Relaxed structures: SrSn0.5Ti0.5O3/SrZr0.25Sn0.75O3 on KSbO3(001)

Each layer is strained to the substrate's lattice, and an alloy is one ordered cell. In a superlattice, the layers' middles were held while the interfaces relaxed.

A superlattice of the two layers (O72Sn16Sr24Ti5Zr3), relaxed in r2SCAN:
120
Lattice="5.606 0 0 0 5.606 0 0.0157 -0.1055 49.1169" pbc="T T T"
O 3.898 1.085 0.023
O 4.515 3.888 0.018
Sr 0.015 2.789 2.035
O 2.68 2.793 1.987
O 0.111 5.585 2.036
Sr 2.786 5.589 2.036
O 4.428 1.535 3.931
O 4.052 4.402 3.933
Sn 2.806 2.78 4.019
Ti 5.604 5.584 4
O 1.559 1.159 4.092
O 1.186 4.028 4.095
Sr 5.599 2.775 6.01
Sr 2.818 5.581 6.009
O 5.478 5.581 5.962
O 2.942 2.765 6.055
O 1.246 1.589 7.914
O 1.632 4.329 7.911
Ti 2.809 2.766 8.004
Sn 0.006 5.569 8.004
O 3.985 1.203 8.098
O 4.371 3.943 8.095
Sr 0.018 2.759 10.005
O 2.671 2.764 9.961
O 0.146 5.552 10.05
Sr 2.799 5.557 10.006
O 4.438 1.507 11.913
O 4.052 4.374 11.916
Sn 2.812 2.747 12.007
Ti 0.009 5.55 12.007
O 1.571 1.121 12.097
O 1.185 3.988 12.1
Sr 5.605 2.736 14.008
Sr 2.824 5.543 14.007
O 5.477 5.548 13.963
O 2.952 2.731 14.052
O 1.251 1.556 15.921
O 1.641 4.294 15.922
Ti 2.818 2.729 16.005
Sn 0.011 5.533 16.008
O 3.986 1.163 16.091
O 4.381 3.902 16.093
Sr 0.024 2.718 18.005
O 2.696 2.724 17.964
O 0.133 5.53 18.05
Sr 2.803 5.521 18.004
O 4.444 1.475 19.945
O 4.056 4.346 19.935
Sn 2.815 2.716 20.006
Ti 0.017 5.517 20.017
O 1.577 1.087 20.085
O 1.185 3.953 20.073
O 2.922 2.723 22.042
Sr 5.607 2.707 21.988
Sr 2.832 5.51 21.989
O 5.535 5.507 21.984
O 1.103 1.644 24.048
O 3.877 0.987 24.143
Sn 2.82 2.707 24.117
O 1.755 4.422 24.063
Zr 0.012 5.509 24.097
O 4.538 3.767 24.158
Sr 0.026 2.697 26.205
O 2.755 2.701 26.2
O 0.069 5.521 26.204
Sr 2.808 5.504 26.203
O 4.529 1.612 28.248
O 3.909 4.413 28.242
O 1.734 0.985 28.3
Sn 2.815 2.701 28.273
O 1.101 3.787 28.295
Sn 0.018 5.505 28.268
O 2.843 2.708 30.346
Sr 5.615 2.694 30.338
Sr 2.826 5.495 30.337
O 5.599 5.506 30.335
O 3.88 0.983 32.44
O 1.102 1.639 32.435
Sn 2.819 2.7 32.437
O 4.535 3.761 32.439
O 1.758 4.416 32.434
Zr 0.016 5.503 32.437
Sr 0.017 2.7 34.539
O 2.814 2.7 34.531
O 0.019 5.502 34.54
Sr 2.818 5.503 34.538
O 1.732 0.984 36.61
O 4.534 1.612 36.604
Sn 2.819 2.699 36.607
O 1.104 3.786 36.61
O 3.905 4.414 36.604
Sn 0.016 5.502 36.607
Sr 0.015 2.699 38.675
O 2.823 2.699 38.683
O 0.012 5.502 38.674
Sr 2.82 5.502 38.675
O 3.882 0.987 40.787
O 1.099 1.641 40.756
Sn 2.816 2.701 40.77
O 4.531 3.765 40.787
O 1.759 4.419 40.757
Zr 0.018 5.504 40.773
Sr 0.026 2.711 42.867
O 2.765 2.695 42.858
O 0.064 5.497 42.872
Sr 2.808 5.513 42.868
O 4.534 1.611 44.883
Sn 2.822 2.7 44.925
O 3.908 4.412 44.885
Sn 0.014 5.503 44.938
O 1.727 0.99 44.974
O 1.111 3.792 44.976
Sr 2.836 -0.101 47
O 2.914 2.688 46.995
Sr 5.606 2.701 47
O 5.529 5.495 47.003
O 1.105 1.599 49.005
O 1.73 4.405 49.001
Sn 2.818 2.69 49.054
Sn 0.019 5.493 49.075
